Computed properties of KAuSe2S (C2/c)

This crystal was derived from KAuS3 (C2/c; itself a constructed crystal) by replacing 66.7% of the S by Se in an ordered pattern.

How was it computed?
HSE06: hybrid DFT (VASP), gave the structure
r2SCAN: meta-GGA DFT (VASP), relaxed for itself
PET-OMat-S: machine-learned potential, relaxed for itself

Computing times, on virtual CPUs of a shared Intel Xeon server
Method | k-points | One run
HSE06 (VASP) | 3×3×2 | 5.9 min on 8 CPUs
r2SCAN (VASP) | 5×5×4 | 4.2 min on 2 CPUs
MS2 (VASP) | 5×5×4 | 11 min on 1 CPU
r2SCAN-L (VASP) | 5×5×4 | 2.8 min on 4 CPUs
DD-PBE0 (VASP) | 3×3×2 | 3 min on 8 CPUs
PET-OMat-S | n/a | under 1 s on 1 CPU
One run is the wall time to compute the 10-atom cell from scratch, at fixed geometry with those k-points, plus any analysis of its bands, orbitals and charges, which differs between methods. One run of DD-PBE0 (VASP) leaves out the run for its permittivity. Semilocal runs correct the energies, forces and stresses of HSE06 (VASP) for a coarse k-mesh, and a single run's time leaves them out.

The formation energy's elemental references include the S8 molecule. The HSE06 k-mesh is coarse, which can put its gap about 0.05 eV off.

Where are the atoms?
data_KAuSe2S
_symmetry_space_group_name_H-M 'C2/c'
_symmetry_Int_Tables_number 15
_cell_length_a 6.601
_cell_length_b 12.369
_cell_length_c 7.814
_cell_angle_alpha 90
_cell_angle_beta 101.2
_cell_angle_gamma 90
loop_
_atom_site_label
_atom_site_fract_x
_atom_site_fract_y
_atom_site_fract_z
S1 0 0.1812 0.75
Se1 0.2693 0.4248 0.0813
K1 0 0.1592 0.25
Au1 0 0.4334 0.25

What does the calculation predict?
Band gap (eV): HSE06 gives 2.25, r2SCAN gives 1.55
Formation energy (eV/atom): HSE06 gives −0.473, r2SCAN gives −0.506, PET-OMat-S gives −0.439
Volume per atom (Å³): HSE06 gives 31.29, r2SCAN gives 29.28, PET-OMat-S gives 31.12
Harmonic-mean electron mass (m_e): r2SCAN gives 0.772

In HSE06 the gap is indirect; the valence edge is mainly Se p and S p.

What is known of its stability?
At 0 K, PBEsol in the program VASP finds a vibration that is very soft or unstable. Its HSE06 energy of mixing from KAuS3 and KAuSe3 in the C2/c structure is +28 meV/atom.